Relaxed structures from a DFT study of an O vacancy in amorphous In-Zn oxide (In:Zn = 1:1)

They can include metastable forms and reference structures, such as a clean host or a free molecule. Learned potentials proposed many of the starting structures, and made any amorphous part.

A periodic cell (In36O89Zn36, charge +2), relaxed in r2SCAN:
161
Lattice="12.7732 0 0 0 12.7732 0 0 0 12.7732" pbc="T T T"
O 10.904 9.455 0.071
O 2.06 0.358 0.336
O 5.153 8.83 0.264
O 4.306 3.08 0.425
O 8.924 5.194 0.432
Zn 9.855 6.939 0.398
Zn 1.873 9.407 0.448
Zn 3.528 11.869 0.421
O 7.235 1.011 0.465
Zn 6.692 11.894 0.538
O 0.895 7.783 0.626
In 0.25 12.013 0.621
O 11.954 4.135 1.021
O 8.258 8.017 1.034
Zn 0.098 2.452 1.073
O 3.15 5.816 1.138
O 6.073 5.797 1.068
In 9.229 9.934 1.131
Zn 9.168 1.052 1.257
Zn 5.746 1.955 1.255
Zn 12.056 8.682 1.461
O 3.129 10.332 1.568
O 4.532 0.455 1.741
O 9.251 11.992 1.72
O 12.234 0.766 1.759
O 0.403 10.322 1.812
O 1.77 3.224 1.888
Zn 4.759 4.649 1.912
O 9.311 2.877 1.954
O 11.03 7.074 1.954
Zn 7.915 4.336 2.109
Zn 1.965 6.987 2.115
In 2.722 1.372 2.172
Zn 6.952 7.123 2.245
In 4.99 9.647 2.263
Zn 12.025 5.415 2.446
O 6.541 11.161 2.445
O 6.237 3.332 2.58
O 5.471 7.908 3.224
O 8.09 5.924 3.346
O 9.435 9.486 3.333
O 0.911 5.868 3.354
In 1.988 10.517 3.389
Zn 5.203 12.415 3.36
In 8.464 11.415 3.524
O 1.817 0.038 3.6
O 2.27 8.304 3.595
In 12.462 0.13 3.808
In 10.319 3.035 3.751
In 2.083 4.166 3.815
O 4.078 4.944 3.812
In 9.909 7.064 3.771
O 4.083 10.87 3.885
O 3.236 2.301 4.097
O 10.868 5.008 4.082
O 10.612 12.042 4.306
O 12.022 2.082 4.394
In 5.205 3.016 4.394
O 11.662 8.092 4.448
In 4.108 7.065 4.568
O 5.609 0.937 4.7
O 0.284 10.891 4.698
In 11.06 10.021 4.768
O 9.093 1.968 5.015
In 0.774 7.417 4.973
Zn 7.474 5.748 5.196
O 8.177 11.827 5.479
In 2.598 0.916 5.614
Zn 9.797 0.313 5.728
O 1.327 3.797 5.685
Zn 4.235 10.614 5.749
O 6.475 3.974 5.819
O 9.249 6.535 5.821
O 5.808 6.483 5.854
O 2.537 6.597 5.914
Zn 7.696 2.558 6.036
Zn 6.435 12.583 5.989
Zn 10.847 5.351 6.116
O 4.208 8.712 6.111
In 12.514 2.673 6.383
O 2.761 11.715 6.465
O 0.691 0.853 6.6
O 12.495 6.3 6.646
O 5.949 10.794 6.57
Zn 0.908 10.928 6.552
O 0.957 8.915 6.712
O 10.093 9.751 6.669
Zn 5.901 8.191 6.828
Zn 8.105 10.333 6.811
O 3.672 1.94 7.113
O 10.855 3.661 7.101
In 1.511 5.23 7.198
O 6.995 1.231 7.259
Zn 9.428 7.843 7.262
In 5.238 5.131 7.383
O 10.291 0.124 7.561
In 2.843 8.372 7.601
O 7.594 8.502 7.597
Zn 10.777 11.014 8.035
In 12.568 7.889 8.132
O 3.332 4.715 8.176
O 12.734 11.202 8.242
In 5.289 1.71 8.397
O 0.818 3.497 8.409
Zn 3.046 11.909 8.394
Zn 0.189 0.451 8.469
In 8.504 0.531 8.526
Zn 2.657 2.83 8.529
Zn 5.834 10.793 8.481
O 7.781 11.335 8.493
O 5.022 6.983 8.555
O 1.674 6.928 8.668
O 5.837 3.747 8.827
O 10.65 7.582 8.777
Zn 10.498 2.984 8.868
O 4.826 12.426 8.867
O 2.947 9.956 9.037
O 8.705 2.491 9.346
O 8.325 5.879 9.294
Zn 7.637 4.136 9.463
In 7.018 7.593 9.508
O 11.81 1.597 9.619
O 1.765 12.733 9.634
In 3.314 6.144 9.8
O 10.353 10.801 9.944
Zn 10.114 6.025 10.001
O 5.982 9.595 9.977
In 0.995 10.726 10.115
O 3.479 2.171 10.194
O 0.055 8.762 10.204
O 6.122 1.472 10.42
In 0.102 3.566 10.371
In 8.198 10.656 10.416
O 10.872 4.216 10.528
O 8.726 12.771 10.604
O 8.577 8.591 10.673
Zn 5.072 12.732 10.742
In 10.815 0.152 10.841
In 10.703 8.888 10.77
In 4.147 9.616 11.038
In 5.07 3.258 11.122
O 1.284 5.248 11.103
Zn 2.093 1.103 11.199
O 3.16 7.712 11.238
In 7.979 1.804 11.395
O 4.046 5.036 11.372
O 6.366 6.957 11.389
O 7.129 3.754 11.454
In 0.509 7.102 11.469
O 12.464 11.902 11.465
O 11.078 6.89 11.555
O 2.32 10.525 11.743
O 1.04 2.628 11.976
O 5.04 11.505 12.086
Zn 7.27 5.503 12.249
O 10.008 1.713 12.259
Zn 7.057 8.617 12.318
O 7.758 10.518 12.469
In 4.569 6.81 12.622
In 10.3 3.765 12.661
In 2.434 4.175 12.709

A periodic cell (In36O89Zn36, charge +2), relaxed in HSE06:
161
Lattice="12.7732 0 0 0 12.7732 0 0 0 12.7732" pbc="T T T"
O 10.876 9.427 0.073
O 2.067 0.365 0.339
O 5.149 8.826 0.284
O 7.216 1.018 0.449
O 4.325 3.112 0.374
O 8.933 5.181 0.428
Zn 9.837 6.947 0.417
Zn 3.537 11.88 0.447
Zn 1.869 9.425 0.45
Zn 6.702 11.888 0.547
O 0.897 7.792 0.612
In 0.272 12.027 0.611
O 11.937 4.113 1.023
O 8.248 8.036 1.041
Zn 0.13 2.465 1.06
O 3.158 5.827 1.104
O 6.071 5.807 1.063
In 9.222 9.942 1.127
Zn 5.72 1.966 1.235
Zn 9.126 1.066 1.257
Zn 12.053 8.681 1.447
O 3.127 10.338 1.579
O 9.203 11.996 1.722
O 4.504 0.485 1.765
O 12.277 0.767 1.759
O 0.406 10.337 1.791
O 1.802 3.22 1.892
Zn 4.756 4.661 1.9
O 9.302 2.872 1.996
O 11.027 7.066 1.965
Zn 7.917 4.332 2.12
Zn 1.96 6.975 2.103
In 2.689 1.356 2.208
Zn 6.941 7.13 2.247
In 4.974 9.64 2.272
Zn 12.017 5.397 2.443
O 6.518 11.15 2.449
O 6.218 3.336 2.57
O 5.442 7.907 3.232
O 0.91 5.854 3.339
O 8.094 5.937 3.344
O 9.438 9.508 3.317
In 1.973 10.51 3.386
Zn 5.185 12.41 3.362
In 8.448 11.398 3.518
O 1.799 0.032 3.62
O 2.235 8.312 3.582
In 12.45 0.122 3.795
In 10.316 3.017 3.774
In 2.088 4.167 3.817
O 4.066 4.937 3.802
In 9.926 7.026 3.781
O 4.063 10.86 3.893
O 3.225 2.289 4.125
O 10.865 4.985 4.088
O 10.616 12.035 4.298
O 12.009 2.057 4.409
In 5.196 3.002 4.371
O 11.643 8.088 4.46
In 4.106 7.057 4.581
O 5.635 0.942 4.686
O 0.27 10.883 4.688
In 11.043 10.018 4.762
In 0.756 7.41 4.953
O 9.1 1.982 5.052
Zn 7.473 5.755 5.19
O 8.168 11.814 5.459
In 2.592 0.912 5.638
Zn 9.786 0.3 5.718
O 1.319 3.819 5.677
O 6.46 3.958 5.792
O 5.796 6.463 5.846
O 9.257 6.526 5.82
Zn 4.239 10.597 5.753
O 2.508 6.604 5.866
Zn 7.666 2.534 6.041
Zn 6.439 12.582 5.99
Zn 10.857 5.343 6.131
O 4.196 8.695 6.149
In 12.53 2.682 6.372
Zn 0.888 10.941 6.546
O 2.753 11.711 6.468
O 0.707 0.884 6.63
O 5.941 10.803 6.581
O 12.51 6.298 6.654
O 0.906 8.917 6.707
O 10.087 9.762 6.659
Zn 8.086 10.331 6.815
Zn 5.879 8.132 6.885
O 3.677 1.921 7.126
O 10.893 3.655 7.114
In 1.532 5.245 7.184
O 6.99 1.214 7.277
Zn 9.429 7.858 7.252
In 5.272 5.099 7.369
O 10.27 0.117 7.558
In 2.776 8.442 7.577
O 7.592 8.499 7.602
Zn 10.776 11.019 8.039
O 3.359 4.75 8.141
In 12.574 7.862 8.139
O 12.736 11.208 8.252
In 5.285 1.689 8.407
O 0.845 3.535 8.428
Zn 3.04 11.916 8.402
Zn 0.201 0.451 8.489
In 8.507 0.527 8.531
Zn 2.681 2.865 8.521
Zn 5.842 10.797 8.495
O 7.786 11.337 8.509
O 1.716 6.947 8.642
O 5.135 6.925 8.561
O 5.85 3.719 8.803
O 10.662 7.576 8.767
Zn 10.517 2.968 8.878
O 4.82 12.42 8.881
O 2.918 9.969 9.029
O 8.718 2.479 9.344
O 8.333 5.866 9.306
Zn 7.642 4.123 9.462
In 7.055 7.584 9.523
O 11.819 1.592 9.639
O 1.761 12.723 9.658
In 3.39 6.198 9.75
Zn 10.121 6.02 9.995
O 5.974 9.59 9.987
O 10.357 10.794 9.95
In 0.992 10.721 10.12
O 3.5 2.174 10.178
O 0.053 8.743 10.209
O 6.127 1.474 10.417
In 0.121 3.595 10.373
In 8.22 10.659 10.415
O 10.895 4.213 10.537
O 8.747 0.002 10.602
O 8.588 8.604 10.663
Zn 5.082 12.737 10.749
In 10.819 0.164 10.85
In 10.702 8.888 10.767
In 5.075 3.275 11.092
O 1.252 5.267 11.141
In 4.161 9.63 11.053
Zn 2.106 1.122 11.195
O 3.242 7.723 11.197
O 4.04 5.048 11.321
In 7.973 1.799 11.384
O 7.127 3.746 11.442
O 6.393 6.964 11.399
In 0.453 7.088 11.491
O 12.442 11.888 11.48
O 11.058 6.897 11.556
O 2.323 10.512 11.73
O 1.066 2.653 11.963
O 5.035 11.517 12.099
O 9.984 1.729 12.263
Zn 7.27 5.489 12.255
Zn 7.05 8.631 12.322
O 7.769 10.525 12.456
In 4.587 6.811 12.598
In 10.303 3.764 12.653
In 2.46 4.19 12.684

A periodic cell (In36O89Zn36, charge +2), relaxed in r2SCAN:
161
Lattice="12.7732 0 0 0 12.7732 0 0 0 12.7732" pbc="T T T"
O 10.894 9.454 0.062
O 5.15 8.852 0.239
O 2.008 0.316 0.367
O 4.313 3.083 0.422
O 8.905 5.178 0.439
Zn 9.833 6.921 0.401
Zn 1.86 9.376 0.437
Zn 3.495 11.836 0.411
Zn 6.593 11.894 0.448
O 7.213 0.993 0.453
O 0.873 7.758 0.629
In 0.19 11.974 0.647
O 11.925 4.105 1.033
O 8.241 8.009 1.017
Zn 0.082 2.429 1.085
O 3.138 5.807 1.127
O 6.054 5.797 1.057
In 9.202 9.93 1.103
Zn 9.135 1.026 1.239
Zn 5.73 1.941 1.249
Zn 12.032 8.664 1.461
O 3.115 10.299 1.563
O 4.511 0.438 1.724
O 9.288 11.974 1.707
O 12.211 0.747 1.781
O 0.388 10.285 1.823
O 9.293 2.853 1.942
O 1.763 3.201 1.885
Zn 4.75 4.637 1.902
O 11.015 7.055 1.952
Zn 7.908 4.316 2.115
Zn 1.952 6.966 2.116
In 2.697 1.339 2.181
Zn 6.946 7.11 2.239
In 4.991 9.636 2.252
Zn 12.015 5.4 2.444
O 6.531 11.165 2.401
O 6.229 3.315 2.579
O 5.461 7.894 3.213
O 8.075 5.91 3.344
O 9.429 9.464 3.315
Zn 5.197 12.399 3.339
O 0.9 5.844 3.358
In 1.984 10.488 3.39
In 8.46 11.397 3.492
O 1.813 0.006 3.611
O 2.264 8.272 3.603
In 10.338 3.005 3.717
In 12.463 0.105 3.83
In 2.072 4.144 3.818
O 4.068 4.925 3.802
In 9.9 7.04 3.772
O 4.084 10.848 3.874
O 3.22 2.283 4.097
O 10.856 4.983 4.076
O 10.612 12.014 4.3
O 12.039 2.071 4.386
In 5.192 2.999 4.389
O 11.652 8.057 4.465
In 4.096 7.047 4.559
O 5.558 0.909 4.707
O 0.278 10.853 4.697
In 11.048 9.992 4.755
O 9.109 1.942 4.987
In 0.772 7.383 4.988
Zn 7.462 5.73 5.198
O 8.166 11.798 5.448
In 2.604 0.902 5.623
Zn 9.784 0.281 5.714
O 1.329 3.771 5.693
Zn 4.232 10.602 5.742
O 6.466 3.952 5.813
O 9.241 6.505 5.819
O 5.796 6.466 5.855
O 2.544 6.554 5.926
Zn 7.72 2.564 5.992
Zn 6.431 12.551 5.962
Zn 10.847 5.325 6.108
O 4.193 8.697 6.089
In 12.513 2.647 6.383
O 2.748 11.692 6.446
Zn 0.904 10.887 6.548
O 0.685 0.825 6.591
O 5.945 10.767 6.575
O 12.499 6.26 6.657
O 0.964 8.877 6.716
O 10.075 9.726 6.658
Zn 5.893 8.199 6.799
Zn 8.089 10.31 6.797
O 3.676 1.934 7.13
O 10.861 3.64 7.105
O 7.042 1.208 7.204
In 1.517 5.186 7.219
Zn 9.419 7.819 7.256
In 5.207 5.128 7.384
O 10.305 0.095 7.541
In 2.858 8.334 7.606
O 7.583 8.477 7.582
Zn 10.764 10.979 8.028
In 12.566 7.859 8.133
O 3.325 4.668 8.222
O 12.722 11.165 8.235
In 5.356 1.699 8.333
O 0.841 3.442 8.435
Zn 3.026 11.884 8.373
Zn 0.156 0.418 8.454
In 8.524 0.514 8.509
O 4.969 6.99 8.54
Zn 5.824 10.837 8.5
O 7.784 11.326 8.472
Zn 2.68 2.763 8.591
O 1.664 6.899 8.671
O 5.834 3.741 8.813
O 10.642 7.565 8.773
O 4.794 12.447 8.822
Zn 10.489 2.969 8.87
O 2.937 9.941 9.029
O 8.693 2.475 9.327
O 8.306 5.876 9.279
Zn 7.637 4.127 9.455
In 6.995 7.59 9.493
O 11.793 1.574 9.616
O 1.738 12.706 9.624
In 3.294 6.138 9.814
O 10.342 10.787 9.941
Zn 10.092 6.011 9.996
O 5.983 9.588 9.961
In 0.978 10.697 10.109
O 0.037 8.734 10.208
O 3.484 2.031 10.289
O 6.11 1.47 10.384
In 0.081 3.55 10.375
In 8.17 10.65 10.403
O 10.853 4.202 10.529
O 8.72 12.754 10.586
Zn 4.722 0.185 10.704
O 8.558 8.585 10.669
In 10.801 0.134 10.845
In 10.682 8.873 10.763
In 4.144 9.642 11.019
In 5.079 3.253 11.11
O 1.265 5.229 11.115
Zn 1.966 1.034 11.237
O 3.167 7.718 11.236
In 7.949 1.773 11.373
O 7.138 3.745 11.443
O 4.029 5.011 11.365
O 6.348 6.94 11.373
In 0.468 7.073 11.481
O 12.47 11.916 11.468
O 11.047 6.875 11.556
O 2.294 10.504 11.74
O 1.008 2.61 11.986
O 4.96 11.603 11.97
O 9.981 1.694 12.248
Zn 7.255 5.493 12.247
Zn 7.046 8.605 12.296
O 7.719 10.521 12.454
In 4.557 6.816 12.617
In 10.272 3.739 12.665
In 2.43 4.149 12.712

A periodic cell (In36O89Zn36, charge +2), relaxed in HSE06:
161
Lattice="12.7732 0 0 0 12.7732 0 0 0 12.7732" pbc="T T T"
O 10.861 9.408 0.067
O 2.052 0.347 0.334
O 5.134 8.81 0.279
O 7.201 1 0.441
O 4.313 3.095 0.366
O 8.919 5.164 0.423
Zn 9.822 6.931 0.411
Zn 1.855 9.407 0.445
Zn 3.523 11.862 0.442
Zn 6.685 11.871 0.539
O 0.883 7.775 0.607
In 0.258 12.009 0.606
O 11.924 4.095 1.017
O 8.233 8.02 1.035
Zn 0.117 2.447 1.054
O 3.144 5.81 1.098
O 6.057 5.791 1.058
In 9.207 9.925 1.12
Zn 5.707 1.949 1.228
Zn 9.111 1.049 1.252
Zn 12.039 8.663 1.442
O 3.112 10.321 1.574
O 9.187 11.979 1.715
O 4.49 0.468 1.759
O 12.264 0.749 1.753
O 0.391 10.32 1.786
O 1.79 3.202 1.886
Zn 4.742 4.645 1.894
O 9.288 2.854 1.99
O 11.013 7.048 1.959
Zn 7.903 4.314 2.114
Zn 1.947 6.958 2.098
In 2.675 1.338 2.203
Zn 6.927 7.114 2.242
In 4.959 9.623 2.267
Zn 12.003 5.38 2.437
O 6.503 11.132 2.442
O 6.204 3.319 2.564
O 5.429 7.889 3.227
O 0.896 5.836 3.333
O 8.08 5.92 3.338
O 9.424 9.49 3.311
In 1.959 10.492 3.381
Zn 5.171 12.392 3.356
In 8.434 11.38 3.512
O 1.786 0.014 3.615
O 2.219 8.295 3.577
In 12.437 0.103 3.788
In 10.303 2.999 3.767
In 2.074 4.149 3.811
O 4.052 4.919 3.796
In 9.912 7.008 3.775
O 4.049 10.842 3.887
O 3.21 2.271 4.12
O 10.851 4.967 4.081
O 10.602 12.017 4.29
O 11.995 2.038 4.404
In 5.182 2.984 4.365
O 11.628 8.07 4.455
In 4.093 7.039 4.577
O 5.623 0.925 4.679
O 0.256 10.865 4.682
In 11.029 10 4.755
In 0.742 7.393 4.947
O 9.087 1.965 5.045
Zn 7.46 5.737 5.184
O 8.155 11.797 5.452
In 2.578 0.894 5.633
Zn 9.774 0.282 5.711
O 1.306 3.801 5.671
Zn 4.226 10.58 5.747
O 6.446 3.94 5.786
O 5.782 6.445 5.841
O 9.243 6.507 5.814
O 2.494 6.587 5.859
Zn 7.653 2.516 6.033
Zn 6.426 12.565 5.983
Zn 10.844 5.324 6.125
O 4.184 8.677 6.145
In 12.516 2.664 6.367
Zn 0.875 10.921 6.541
O 2.739 11.693 6.462
O 0.695 0.867 6.626
O 12.497 6.279 6.647
O 5.928 10.787 6.575
O 0.891 8.898 6.702
O 10.073 9.744 6.652
Zn 8.072 10.314 6.809
Zn 5.864 8.113 6.881
O 3.665 1.905 7.12
O 10.88 3.637 7.109
In 1.52 5.227 7.178
Zn 9.415 7.841 7.245
O 6.979 1.197 7.27
In 5.258 5.08 7.363
O 10.258 0.1 7.551
In 2.762 8.425 7.571
O 7.578 8.481 7.596
Zn 10.762 11.001 8.033
O 3.346 4.731 8.135
In 12.56 7.843 8.134
O 12.723 11.19 8.246
In 5.274 1.671 8.398
O 0.832 3.517 8.423
Zn 3.024 11.899 8.396
Zn 0.186 0.433 8.484
In 8.495 0.509 8.524
Zn 2.668 2.846 8.517
Zn 5.829 10.781 8.489
O 7.773 11.32 8.503
O 1.703 6.928 8.635
O 5.122 6.905 8.556
O 5.835 3.701 8.799
O 10.649 7.557 8.761
Zn 10.504 2.951 8.873
O 4.805 12.403 8.874
O 2.902 9.952 9.023
O 8.705 2.462 9.337
O 8.32 5.848 9.298
Zn 7.629 4.104 9.456
In 7.042 7.566 9.517
O 11.806 1.574 9.634
In 3.375 6.18 9.744
O 1.746 12.705 9.653
O 10.344 10.776 9.944
Zn 10.107 6.002 9.99
O 5.96 9.573 9.98
In 0.977 10.702 10.114
O 3.486 2.153 10.175
O 0.039 8.723 10.203
O 6.115 1.457 10.409
In 0.108 3.577 10.367
In 8.207 10.642 10.409
O 10.882 4.195 10.532
O 8.735 12.758 10.596
O 8.575 8.588 10.656
Zn 5.063 12.725 10.741
In 10.806 0.147 10.845
In 10.689 8.87 10.76
In 4.147 9.614 11.046
In 5.062 3.258 11.084
O 1.239 5.25 11.134
Zn 2.091 1.103 11.19
O 3.231 7.707 11.19
O 4.027 5.03 11.314
In 7.96 1.781 11.378
O 7.115 3.729 11.435
O 6.381 6.947 11.394
In 0.438 7.07 11.487
O 12.426 11.868 11.475
O 11.043 6.879 11.551
O 2.307 10.494 11.725
O 1.053 2.636 11.957
O 5.019 11.503 12.09
Zn 7.256 5.471 12.25
O 9.97 1.712 12.257
Zn 7.035 8.615 12.317
O 7.755 10.509 12.449
In 10.289 3.747 12.648
In 4.574 6.795 12.592
In 2.448 4.172 12.677

A periodic cell (In36O89Zn36, charge +2), relaxed in r2SCAN:
161
Lattice="12.7732 0 0 0 12.7732 0 0 0 12.7732" pbc="T T T"
O 10.918 9.468 0.068
Zn 2.203 9.074 0.157
O 5.214 8.899 0.265
O 2.03 0.316 0.378
O 4.348 3.135 0.427
Zn 3.476 11.783 0.422
O 7.22 1.029 0.456
O 8.913 5.204 0.481
Zn 9.823 6.958 0.472
Zn 6.607 11.922 0.468
O 0.87 7.796 0.654
In 0.24 11.929 0.652
O 11.967 4.159 1.014
O 8.252 8.056 1.047
Zn 0.093 2.453 1.089
O 6.094 5.824 1.088
In 9.237 9.972 1.115
Zn 9.139 1.062 1.25
O 3.166 5.859 1.16
Zn 5.729 1.962 1.26
Zn 12.08 8.75 1.507
O 3.055 10.187 1.518
O 4.512 0.447 1.72
O 12.243 0.76 1.742
O 9.284 12.01 1.722
O 1.782 3.22 1.901
Zn 4.779 4.664 1.929
O 9.319 2.884 1.962
O 11.054 7.104 1.978
O 0.207 10.418 2.036
In 2.697 1.34 2.196
Zn 7.918 4.34 2.151
Zn 1.949 6.99 2.152
Zn 6.971 7.151 2.277
In 4.985 9.659 2.264
O 6.536 11.191 2.423
Zn 12.031 5.428 2.462
O 6.239 3.326 2.607
O 5.478 7.925 3.244
O 9.452 9.485 3.331
Zn 5.197 12.424 3.343
O 0.914 5.856 3.39
O 8.089 5.94 3.38
In 1.946 10.463 3.362
In 8.476 11.411 3.508
O 1.821 0.015 3.622
O 2.264 8.273 3.645
In 10.359 3.018 3.742
In 12.469 0.08 3.773
In 2.087 4.159 3.842
O 4.086 4.947 3.825
In 9.926 7.063 3.8
O 4.048 10.871 3.832
O 3.225 2.306 4.109
O 10.878 4.999 4.09
O 10.618 12.028 4.299
O 12.043 2.041 4.398
In 5.2 3.017 4.423
O 11.672 8.065 4.519
In 4.113 7.057 4.579
O 5.515 0.91 4.741
In 11.091 10.014 4.756
O 0.301 10.877 4.766
O 9.115 1.975 5.009
In 0.799 7.396 5.042
Zn 7.473 5.751 5.243
O 8.189 11.835 5.462
In 2.619 0.922 5.636
Zn 9.82 0.315 5.711
O 1.323 3.801 5.713
Zn 4.214 10.636 5.707
O 6.466 3.993 5.836
O 9.265 6.523 5.845
O 5.82 6.524 5.92
Zn 7.737 2.621 6.015
O 2.588 6.55 5.975
Zn 6.454 12.574 5.965
Zn 10.876 5.348 6.127
O 4.204 8.732 6.053
In 12.522 2.647 6.385
O 5.954 10.759 6.536
O 2.78 11.726 6.473
O 0.728 0.86 6.65
Zn 0.951 10.886 6.588
O 12.519 6.286 6.697
Zn 5.969 8.364 6.665
O 10.117 9.756 6.673
O 1.033 8.882 6.763
Zn 8.166 10.357 6.809
O 3.689 1.98 7.14
O 10.88 3.655 7.11
O 7.054 1.242 7.207
In 1.522 5.197 7.259
Zn 9.449 7.847 7.269
In 5.16 5.228 7.45
O 10.338 0.133 7.542
In 2.955 8.305 7.641
O 7.607 8.52 7.574
Zn 10.799 11.021 8.037
In 12.6 7.899 8.172
In 5.373 1.749 8.333
O 3.307 4.7 8.306
O 12.753 11.176 8.269
Zn 3.045 11.91 8.398
Zn 0.187 0.447 8.492
In 8.556 0.566 8.504
O 0.846 3.459 8.467
Zn 5.852 10.907 8.458
O 7.804 11.381 8.457
Zn 2.689 2.782 8.613
O 4.833 7.08 8.614
O 1.666 6.932 8.705
O 5.829 3.802 8.826
O 10.663 7.598 8.795
O 4.814 12.49 8.838
Zn 10.518 3 8.884
O 2.986 9.957 9.038
O 8.285 5.929 9.243
O 8.709 2.527 9.323
Zn 7.643 4.169 9.444
In 6.977 7.647 9.477
O 11.807 1.599 9.649
O 1.762 12.726 9.654
In 3.196 6.192 9.922
O 6.037 9.655 9.928
O 10.347 10.831 9.945
Zn 10.062 6.037 9.979
In 0.986 10.708 10.133
O 3.502 2.063 10.317
O 0.033 8.732 10.276
O 6.123 1.527 10.383
In 0.097 3.567 10.403
In 8.173 10.705 10.399
O 10.873 4.248 10.538
O 8.733 0.031 10.582
Zn 4.732 0.251 10.724
O 8.552 8.633 10.658
In 10.668 8.917 10.768
In 10.814 0.161 10.878
In 4.212 9.738 10.954
In 5.091 3.317 11.105
O 1.269 5.288 11.153
Zn 1.99 1.054 11.266
In 7.957 1.818 11.377
O 7.158 3.798 11.437
O 4.04 5.078 11.41
O 6.378 6.98 11.376
O 3.19 7.844 11.385
O 12.481 11.924 11.481
O 10.946 6.89 11.581
In 0.289 7.031 11.579
O 2.337 10.557 11.727
O 1.046 2.647 12.004
O 4.971 11.646 11.976
O 9.984 1.737 12.258
Zn 7.286 5.533 12.26
Zn 7.093 8.646 12.301
O 7.753 10.569 12.458
In 10.285 3.777 12.688
In 4.623 6.856 12.661
In 2.454 4.185 12.759

A periodic cell (In36O89Zn36, charge +2), relaxed in HSE06:
161
Lattice="12.7732 0 0 0 12.7732 0 0 0 12.7732" pbc="T T T"
O 10.89 9.441 0.073
Zn 2.2 9.111 0.175
O 5.193 8.885 0.293
O 2.036 0.327 0.374
O 7.201 1.032 0.444
O 4.355 3.159 0.382
Zn 3.483 11.801 0.435
O 8.929 5.198 0.467
Zn 9.826 6.968 0.475
Zn 6.621 11.911 0.482
O 0.888 7.807 0.634
In 0.261 11.949 0.646
O 11.944 4.13 1.03
Zn 0.124 2.462 1.079
O 6.09 5.833 1.083
O 3.168 5.865 1.127
O 8.249 8.069 1.052
In 9.231 9.975 1.115
Zn 5.707 1.974 1.245
Zn 9.103 1.071 1.254
Zn 12.085 8.75 1.484
O 3.059 10.213 1.53
O 4.487 0.476 1.741
O 12.276 0.762 1.74
O 9.233 12.009 1.727
O 1.813 3.216 1.904
Zn 4.772 4.679 1.918
O 9.306 2.881 1.994
O 11.055 7.099 1.988
O 0.233 10.423 1.997
Zn 7.918 4.344 2.148
Zn 1.945 6.977 2.143
In 2.671 1.329 2.224
Zn 6.958 7.16 2.274
In 4.967 9.654 2.278
O 6.512 11.173 2.428
Zn 12.022 5.415 2.461
O 6.22 3.34 2.59
O 5.442 7.917 3.242
O 9.448 9.503 3.321
Zn 5.181 12.422 3.343
O 0.913 5.844 3.377
O 8.095 5.955 3.372
In 1.932 10.463 3.36
In 8.454 11.393 3.507
O 1.797 0.019 3.636
O 2.233 8.282 3.634
In 12.451 0.078 3.76
In 10.349 3.009 3.757
In 2.091 4.156 3.839
O 4.067 4.944 3.817
In 9.937 7.035 3.804
O 4.03 10.868 3.845
O 3.223 2.29 4.139
O 10.872 4.982 4.097
O 10.618 12.024 4.293
O 12.027 2.028 4.402
In 5.196 3.01 4.393
O 11.647 8.067 4.529
In 4.104 7.059 4.591
O 5.6 0.937 4.693
O 0.28 10.872 4.748
In 11.065 10.014 4.759
O 9.127 1.993 5.044
In 0.771 7.393 5.015
Zn 7.472 5.756 5.226
O 8.18 11.821 5.446
Zn 9.805 0.302 5.703
In 2.597 0.922 5.659
O 1.32 3.817 5.704
Zn 4.229 10.624 5.716
O 6.456 3.973 5.81
O 9.266 6.518 5.843
O 5.797 6.483 5.894
O 2.547 6.583 5.938
Zn 7.705 2.585 6.02
Zn 6.459 12.589 5.966
Zn 10.875 5.344 6.142
O 4.201 8.72 6.101
In 12.527 2.662 6.362
O 2.766 11.724 6.472
O 5.94 10.806 6.559
Zn 0.919 10.911 6.575
O 0.731 0.897 6.671
O 12.531 6.282 6.701
O 10.095 9.769 6.665
Zn 5.901 8.225 6.82
O 0.96 8.893 6.753
Zn 8.113 10.348 6.809
O 10.917 3.657 7.13
O 7.045 1.23 7.238
O 3.691 1.949 7.156
In 1.541 5.212 7.24
Zn 9.443 7.867 7.258
In 5.211 5.174 7.427
O 10.311 0.131 7.542
In 2.855 8.382 7.593
O 7.596 8.51 7.592
Zn 10.787 11.027 8.041
In 12.596 7.87 8.176
O 3.341 4.737 8.254
O 12.748 11.194 8.274
In 5.361 1.72 8.353
Zn 3.039 11.92 8.4
Zn 0.196 0.455 8.508
In 8.553 0.555 8.516
O 0.875 3.506 8.486
Zn 5.861 10.9 8.48
O 7.81 11.375 8.48
Zn 2.709 2.819 8.604
O 4.994 7.028 8.589
O 1.712 6.954 8.684
O 5.844 3.765 8.809
O 10.67 7.588 8.784
Zn 10.537 2.982 8.897
O 4.808 12.476 8.864
O 2.965 9.96 9.024
O 8.726 2.509 9.33
O 8.301 5.905 9.282
Zn 7.65 4.146 9.455
In 7.023 7.628 9.509
O 11.82 1.596 9.671
O 1.76 12.721 9.673
In 3.295 6.241 9.855
O 6.028 9.641 9.947
Zn 10.084 6.033 9.987
O 10.353 10.818 9.953
In 0.976 10.717 10.134
O 3.522 2.079 10.297
O 0.037 8.728 10.263
O 6.131 1.525 10.386
In 0.12 3.608 10.405
In 8.199 10.697 10.403
O 8.755 0.029 10.588
O 10.898 4.241 10.553
Zn 4.776 0.23 10.739
O 8.571 8.638 10.658
In 10.678 8.913 10.771
In 10.82 0.173 10.884
In 4.208 9.738 10.949
In 5.095 3.323 11.088
O 1.26 5.304 11.169
Zn 2.013 1.083 11.258
O 3.242 7.841 11.333
In 7.956 1.808 11.375
O 7.151 3.782 11.438
O 4.044 5.089 11.357
O 6.398 6.988 11.397
O 12.454 11.903 11.498
O 10.971 6.9 11.579
In 0.306 7.044 11.571
O 2.341 10.547 11.706
O 1.071 2.676 11.992
O 4.971 11.634 11.999
O 9.965 1.747 12.265
Zn 7.285 5.518 12.266
Zn 7.075 8.66 12.318
O 7.763 10.568 12.45
In 4.63 6.855 12.64
In 10.288 3.772 12.685
In 2.476 4.201 12.73
